Relaxed structures: amorphous Ti55Ta35Co10

A learned potential made each cell by melting and quenching, and DFT then relaxed it at 0 K.

A cell of the glass, with its volume free (Co10Ta34Ti54), relaxed in r2SCAN:
98
Lattice="11.8273 0 0 0 11.8273 0 0 0 11.8273" pbc="T T T"
Ti 4.826 2.453 0.046
Co 1.44 5.85 0.297
Ti 10.916 6.14 0.84
Ti 5.769 7.212 0.755
Ti 9.386 8.983 0.982
Co 2.593 2.629 1.123
Ta 7.44 2.646 1.084
Ta 9.074 11.809 1.095
Ti 2.872 7.618 1.179
Ti 3.745 4.892 1.551
Ti 0.383 8.629 1.568
Ti 0.312 1.113 1.72
Ta 10.052 3.198 1.663
Ta 8.269 5.642 1.729
Ti 4.692 9.784 1.813
Ti 3.214 0.525 1.851
Ta 6.256 0.192 2.117
Ta 0.903 4.03 2.144
Co 7.104 8.598 2.097
Co 1.611 10.529 2.315
Co 5.973 4.8 2.454
Ti 10.79 10.635 2.911
Ti 4.967 2.636 3.033
Ti 10.097 7.744 3.144
Ta 1.183 6.58 3.242
Ti 4.846 7.034 3.243
Ta 8.896 0.942 3.473
Ti 8.236 10.069 3.527
Ti 10.508 5.133 3.68
Ti 2.849 8.918 3.675
Ta 7.934 3.592 3.752
Ti 7.51 7.107 3.966
Ta 11.215 2.292 4.071
Ta 2.27 2.362 4.137
Ta 4.088 0.097 4.34
Ta 3.345 4.999 4.384
Ta 1.197 11.629 4.491
Ti 5.653 9.625 4.643
Co 0.893 4.508 4.83
Ta 0.32 8.925 4.765
Ti 6.774 1.068 4.959
Ti 6.072 4.891 5.197
Co 11.239 6.691 5.48
Co 4.553 7.557 5.499
Ti 9.524 8.392 5.736
Ti 10.216 11.544 5.665
Ti 4.478 2.581 5.896
Ti 8.801 5.485 5.888
Ta 9.223 2.622 6.03
Ti 2.027 6.922 6.011
Ta 3.033 9.9 6.153
Ti 7.611 10.534 6.433
Ti 0.091 1.93 6.484
Ta 6.979 7.51 6.6
Ti 2.478 3.825 6.821
Ti 2.391 0.851 6.933
Ti 11.548 4.827 6.902
Ta 5.15 0.063 6.983
Ti 0.654 10.442 7.13
Ti 6.725 2.643 7.235
Ta 4.502 5.951 7.242
Ti 5.214 9.148 7.651
Ti 0.039 7.69 7.807
Ti 10.006 9.987 7.866
Ta 8.583 0.737 8.135
Ti 9.293 6.827 8.257
Ta 7.408 4.997 8.455
Ta 2.922 8.195 8.531
Ti 9.775 3.346 8.609
Ta 1.966 5.68 8.652
Ti 0.869 2.899 8.823
Ti 4.11 1.756 8.94
Ti 11.425 0.431 8.972
Ti 4.8 4.079 9.045
Ti 7.756 9.009 8.952
Ta 3.065 10.949 8.976
Ti 5.971 7.056 9.427
Ti 6.24 11.339 9.388
Co 0.474 10.05 9.547
Ta 11.264 5.596 9.79
Ta 7.103 2.567 9.965
Ti 10.411 8.372 10.269
Ta 9.13 10.909 10.323
Ta 3.824 6.309 10.72
Ta 1.186 7.885 10.697
Ti 4.58 9.046 10.669
Ta 2.54 3.936 10.801
Ti 1.902 1.118 10.906
Ti 9.807 1.72 10.94
Ta 9.028 4.464 11.073
Ti 8.194 7.094 11.095
Co 7.191 0.581 11.294
Ti 0.02 3.376 11.386
Ta 6.209 4.843 11.46
Ti 4.67 11.624 11.452
Ti 11.52 10.872 11.737
Ti 6.905 9.847 11.768
Ta 2.326 10.311 11.769

A cell of the glass, with its volume free (Co10Ta36Ti56), relaxed in r2SCAN:
102
Lattice="12 0 0 0 12 0 0 0 12" pbc="T T T"
Ti 5.854 8.677 0.001
Ti 6.525 4.455 0.181
Ti 2.899 9.032 0.175
Ta 1.11 2.473 0.333
Ti 3.637 3.953 0.553
Co 0.454 8.692 0.559
Ti 10.969 4.106 0.749
Ti 1.344 5.908 0.756
Ta 4.909 11.074 1.04
Ti 10.097 10.299 1.145
Ti 1.058 11.114 1.143
Ti 7.802 0.321 1.358
Ta 10.767 0.917 1.465
Ti 3.325 1.376 1.593
Ta 8.865 5.649 1.694
Co 8.48 7.99 1.682
Ti 6.192 6.549 2.051
Ta 5.996 2.389 2.168
Ti 8.858 2.911 2.168
Ti 7.15 9.769 2.188
Ti 10.826 7.998 2.254
Ti 1.552 8.31 2.644
Ta 4.592 8.693 2.587
Ta 1.758 3.774 2.73
Ti 3.323 6.117 2.654
Co 11.379 3.05 2.812
Co 4.486 4.13 3.01
Ti 11.51 5.552 3.163
Ta 1.167 1.109 3.334
Ta 2.881 10.836 3.268
Co 9.1 11.817 3.259
Ti 11.826 10.663 3.438
Ti 5.689 11.882 3.545
Ta 7.126 4.554 3.813
Ti 9.241 9.628 3.895
Ti 7.742 1.66 4.183
Ti 9.258 6.726 4.19
Ta 3.723 1.922 4.271
Ti 6.977 7.846 4.322
Ti 10.568 1.368 4.393
Ta 9.699 4.067 4.805
Ta 5.047 6.242 4.89
Ti 1.396 6.18 4.997
Ta 11.584 8.392 5.025
Ta 3.126 8.4 5.097
Co 5.557 3.349 5.221
Ti 3.082 4.29 5.304
Ti 5.528 9.815 5.284
Ti 0.316 3.429 5.439
Ti 7.877 11.464 5.838
Ta 3.531 11.643 5.823
Ti 10.471 10.875 6.115
Ti 0.984 0.979 6.224
Ti 5.705 1.249 6.233
Ta 1.25 10.215 6.333
Ti 8.672 8.551 6.431
Ti 7.896 2.893 6.547
Ta 7.775 5.648 6.506
Ta 10.723 6.262 6.484
Ta 10.363 1.696 7.113
Ti 6.041 7.758 7.121
Ta 3.583 6.279 7.232
Ti 3.266 2.584 7.351
Ti 1.458 7.65 7.438
Ta 5.415 4.28 7.521
Ti 3.778 9.468 7.556
Ti 1.137 4.844 7.666
Ti 6.088 10.909 7.938
Ta 11.17 8.809 7.969
Ta 10.228 4.254 8.115
Ta 2.668 0.154 8.388
Ti 8.173 0.853 8.646
Ta 8.881 10.201 8.605
Ti 11.561 11.649 8.557
Ti 0.772 2.297 8.725
Ti 8.939 7.051 8.917
Ti 5.463 1.563 8.957
Co 11.224 6.436 9.135
Ti 7.588 3.656 9.151
Ti 6.625 8.77 9.486
Ta 1.691 9.819 9.492
Ti 6.141 6.065 9.676
Ta 3.962 7.879 9.655
Ti 3.134 4.926 9.778
Ta 10.475 2.389 10.226
Ti 4.372 10.821 10.248
Ta 3.042 2.073 10.347
Co 5.149 3.865 10.286
Ta 1.321 7.209 10.289
Ta 0.287 4.524 10.449
Ti 11.327 9.562 10.658
Ti 0.643 0.236 10.789
Ta 7.035 11.215 10.824
Ti 9.138 4.882 10.856
Ta 9.764 11.841 10.901
Ti 8.651 8.825 11.304
Ti 8.12 2.257 11.513
Ta 5.44 1.486 11.624
Co 7.527 6.67 11.594
Ti 10.749 6.868 11.694
Co 2.866 11.9 11.656
Ta 4.206 6.487 11.943

A cell of the glass, with its volume free (Co10Ta34Ti54), relaxed in r2SCAN:
98
Lattice="11.8348 0 0 0 11.8348 0 0 0 11.8348" pbc="T T T"
Ti 3.915 3.59 0.104
Ti 7.535 6.772 0.087
Co 9.128 1.447 0.322
Ta 11.57 9.527 0.448
Ti 0.607 4.868 0.587
Ti 8.717 4.087 0.927
Ti 10.311 6.557 0.906
Ti 6.394 2.33 1.026
Ta 1.416 7.512 1.055
Ti 2.53 10.242 1.077
Ti 7.645 11.762 1.199
Ti 8.693 8.995 1.409
Ti 5.916 5.051 1.463
Ti 5.242 10.756 1.723
Ti 11.09 2.585 1.842
Ta 3.727 1.438 1.927
Ti 5.995 8.15 2.007
Ti 1.097 0.478 2.101
Ta 3.186 5.499 2.104
Ta 10.269 11.363 2.298
Co 8.153 6.391 2.361
Ti 1.753 3.246 2.78
Ti 8.766 1.816 3.005
Ti 10.636 8.048 3.086
Ti 3.113 8.099 3.239
Co 3.529 11.078 3.216
Ti 0.815 6.101 3.281
Ti 0.748 9.917 3.289
Ta 10.151 5.037 3.426
Ta 6.089 0.936 3.54
Ta 7.481 4.14 3.497
Ti 7.803 10.527 3.495
Ta 4.714 3.417 3.651
Ta 5.469 6.283 4.035
Ta 7.879 7.885 4.311
Ta 11.574 1.066 4.447
Ti 5.302 9.299 4.364
Co 0.164 3.568 4.457
Ta 2.621 1.341 4.568
Ta 2.674 4.836 5.05
Ti 10.044 9.773 5.092
Ti 2.721 10.222 5.195
Co 10.27 6.909 5.277
Ti 8.974 0.488 5.438
Ta 0.82 8.16 5.399
Ta 9.728 3.187 5.478
Ta 6.989 2.537 5.679
Ti 8.138 5.52 5.777
Ti 5.038 0.032 5.851
Co 5.608 4.696 5.901
Ti 0.088 5.376 6.043
Ta 3.531 7.451 6.021
Ta 7.348 10.19 6.123
Ti 4.21 2.71 6.525
Ti 0.286 10.878 6.543
Ti 0.947 2.683 6.635
Ta 6.167 7.46 6.608
Co 4.713 9.71 6.854
Co 10.636 0.872 7.146
Ti 8.805 8.024 7.091
Ta 2.572 0.518 7.335
Co 2.224 4.511 7.543
Ti 11.41 8.27 7.736
Ti 7.676 1.032 7.859
Ti 10.045 5.73 7.913
Ta 2.296 9.531 7.897
Ti 7.275 4.138 8.01
Ta 4.501 5.169 8.058
Ti 1.841 6.741 8.068
Ta 9.411 10.676 8.071
Ti 9.925 2.935 8.191
Ta 4.776 11.373 8.681
Ta 6.945 9.451 8.757
Ti 0.314 1.275 9.045
Ti 5.518 2.298 9.007
Ta 4.42 7.891 8.995
Ti 0.504 4.362 9.082
Ta 7.085 6.688 9.089
Ta 2.873 2.616 9.249
Ti 11.673 10.252 9.453
Co 9.721 0.888 9.658
Ti 9.402 8.245 10.054
Ti 6.994 0.057 10.317
Ta 7.974 2.667 10.336
Ta 9.249 5.289 10.297
Ti 11.754 6.777 10.362
Ti 1.966 8.538 10.405
Ti 2.073 11.512 10.386
Ti 2.605 5.593 10.471
Ti 5.968 4.726 10.566
Ti 10.795 3.128 10.904
Ti 4.258 9.836 10.964
Ti 9.262 10.683 11.092
Ta 4.498 0.859 11.237
Ti 6.716 9.269 11.392
Ta 11.415 0.425 11.609
Ta 1.58 2.328 11.736
Ti 4.41 7.095 11.811

A cell of the glass, with its volume free (Co10Ta36Ti56), relaxed in r2SCAN:
102
Lattice="12.0113 0 0 0 12.0113 0 0 0 12.0113" pbc="T T T"
Ti 8.711 11.016 0.226
Ti 5.738 10.153 0.302
Ti 10.696 0.954 0.396
Ti 3.742 3.887 0.447
Ti 1.427 2.401 0.511
Ti 7.011 4.797 0.453
Ta 2.771 6.464 0.757
Ta 5.564 7.225 0.826
Ti 8.095 8.333 0.947
Ti 0.666 8.749 1.05
Ti 0.033 6.072 1.195
Co 10.593 10.153 1.453
Ta 6.008 2.162 1.619
Ti 11.044 3.301 1.553
Ti 9.372 5.554 1.571
Ta 3.546 8.842 1.787
Ti 1.11 11.933 1.777
Co 8.661 1.817 1.889
Ta 4.111 11.611 2.071
Ti 7.184 11.825 2.339
Ti 1.856 4.551 2.603
Ti 5.245 4.617 2.557
Ti 10.36 0.247 2.948
Ta 3.303 2.17 2.924
Ta 10.396 7.671 2.862
Co 0.365 1.862 2.993
Ta 7.311 6.659 3.029
Co 1.949 10.014 3.033
Ta 6.061 9.268 3.064
Ti 8.037 3.821 3.194
Ti 8.837 9.896 3.165
Ti 1.36 7.384 3.53
Ta 4.244 6.899 3.58
Ti 11.841 9.917 3.631
Ti 11.39 5.246 3.86
Ta 5.224 0.104 4.393
Ta 5.877 2.769 4.537
Ta 10.386 2.801 4.458
Ti 2.363 11.925 4.47
Ti 8.279 1.01 4.618
Co 9.222 5.63 4.697
Ti 3.744 9.508 4.714
Ta 3.602 4.34 4.856
Ti 1.154 2.984 5.022
Ti 6.259 5.425 5.232
Ta 8.554 8.04 5.212
Co 1.467 5.817 5.31
Ti 11.909 0.444 5.421
Ta 10.236 10.288 5.635
Ti 7.002 10.4 5.578
Ti 11.284 7.366 5.693
Ta 5.813 8.048 5.919
Ta 3.549 1.849 6.146
Ta 8.144 3.499 6.221
Ti 1.108 9.468 6.151
Ti 3.613 6.562 6.345
Ta 6.502 1.059 6.682
Ti 11.147 4.633 6.692
Ti 4.539 11.031 6.974
Ta 9.896 1.647 7.05
Ta 8.363 5.935 7.215
Ta 5.331 3.755 7.41
Ti 2.461 4.199 7.388
Ti 8.74 11.255 7.539
Ti 2.109 11.856 7.511
Ti 0.523 2.189 7.791
Ti 1.19 6.948 7.816
Ta 8.059 8.478 7.879
Ti 3.433 8.655 7.937
Ti 10.998 8.942 7.996
Ta 11.578 11.56 8.158
Co 5.612 9.143 8.324
Ta 5.658 6.53 8.476
Ti 4.584 1.24 8.78
Ta 7.547 2.065 8.887
Ti 9.664 3.915 8.939
Ta 10.566 6.591 8.865
Ti 6.746 11.169 9.097
Co 7.104 4.553 9.172
Ti 0.557 4.71 9.346
Ti 1.381 9.742 9.382
Ti 3.2 5.621 9.784
Ta 9.583 0.489 9.887
Ta 2.592 2.838 9.867
Ta 4.087 10.801 9.864
Ti 9.069 9.654 9.964
Ta 1.343 0.408 10.264
Ti 8.195 6.275 10.325
Ti 11.525 2.468 10.4
Ti 6.554 8.47 10.444
Ta 5.542 3.21 10.56
Ti 0.842 7.235 10.641
Ti 3.715 8.2 10.741
Co 5.314 5.774 10.864
Ti 10.549 4.999 11.231
Ti 11.42 10.597 11.224
Ti 6.649 0.676 11.313
Ta 8.605 2.795 11.509
Co 1.29 4.569 11.658
Ti 10.336 7.821 11.711
Ta 3.845 1.15 11.756
Ta 2.452 10.53 11.935

A cell of the glass, with its volume free (Co10Ta36Ti56), relaxed in r2SCAN:
102
Lattice="11.9791 0 0 0 11.9791 0 0 0 11.9791" pbc="T T T"
Ti 0.36 2.158 0.04
Ta 1.44 6.446 0.226
Ti 7.047 2.986 0.38
Ti 8.333 11.876 0.533
Ta 2.944 1.396 0.601
Ta 5.62 0.709 0.769
Co 10.858 11.957 0.788
Ti 9.77 2.334 1.104
Ti 1.337 11.178 1.134
Ta 2.698 8.666 1.228
Ta 11.501 4.587 1.324
Ti 9.987 7.044 1.366
Ti 6.426 9.941 1.448
Ta 3.958 5.981 1.499
Ti 8.69 4.725 1.857
Ta 7.153 7.299 1.95
Ti 2.135 3.787 2.056
Ti 0.071 8.305 2.102
Ti 9.147 9.646 2.078
Ti 4.073 10.844 2.066
Co 7.487 2.156 2.49
Ti 6.107 4.822 2.529
Ta 4.611 2.607 2.786
Ta 0.11 1.78 2.881
Ti 9.479 0.512 3.006
Ti 1.735 6.571 3.103
Ti 4.639 8.176 3.101
Ti 11.635 10.74 3.203
Ti 2.682 0.557 3.283
Ti 6.841 11.826 3.276
Ti 11.145 5.777 3.845
Ta 9.888 3.178 3.901
Co 0.763 4.106 3.985
Ti 2.253 9.503 3.998
Ti 8.436 6.175 4.113
Ti 3.53 4.96 4.256
Ta 7.195 8.883 4.288
Co 4.946 10.64 4.285
Ta 7.084 3.454 4.546
Ta 10.193 8.391 4.467
Co 9.159 10.732 4.564
Co 1.128 0.195 4.895
Ta 5.862 6.417 4.931
Co 3.133 7.307 4.933
Co 0.582 7.993 4.851
Ti 2.426 2.506 4.975
Ti 5.131 1.194 5.142
Ti 10.834 0.47 5.291
Ti 8.417 1.431 5.64
Ti 6.803 11.106 5.941
Ti 11.816 2.943 6.042
Ta 1.235 5.71 5.98
Ta 4.842 8.83 6.031
Ti 3.219 11.263 5.99
Ti 9.921 5.006 6.134
Ti 0.289 10.203 6.131
Ta 4.752 3.737 6.196
Ti 8.052 7.466 6.58
Ti 9.525 9.983 6.78
Ti 7.133 4.798 7.036
Ta 2.08 8.519 7.012
Ti 11.154 7.452 7.148
Ta 1.402 0.986 7.294
Ti 4.077 6.316 7.273
Co 3.812 1.558 7.538
Ta 6.49 2.114 7.577
Ti 2.26 3.791 7.685
Ti 10.877 0.195 7.993
Ta 9.412 2.874 7.979
Ti 8.118 11.953 8.037
Ti 6.813 9.417 8.104
Ti 5.199 11.543 8.116
Ta 11.666 4.739 8.283
Ta 9.065 5.706 8.688
Ti 2.516 10.973 8.72
Ta 1.645 6.529 8.823
Ti 11.858 9.523 8.883
Ta 4.153 8.791 9.02
Co 0.142 2.399 9.14
Ta 4.58 3.978 9.057
Ta 9.248 8.394 9.123
Ti 6.415 6.865 9.184
Ta 2.489 1.799 9.81
Ti 7.262 3.953 9.859
Ti 7.713 1.317 10.231
Ti 5.105 1.425 10.194
Ti 9.344 10.763 10.155
Ta 10.299 1.248 10.442
Ti 3.807 6.319 10.394
Ta 11.254 6.873 10.471
Ti 0.678 11.706 10.464
Ti 1.469 4.33 10.616
Ti 6.416 10.687 10.593
Ta 10.271 3.949 10.738
Ta 1.751 8.916 10.663
Ti 3.705 10.999 11.237
Ti 8.619 5.982 11.409
Ta 8.077 8.636 11.592
Ta 5.11 8.351 11.694
Ti 6.081 5.675 11.776
Ta 11.111 9.549 11.849
Ta 4.216 3.656 11.902
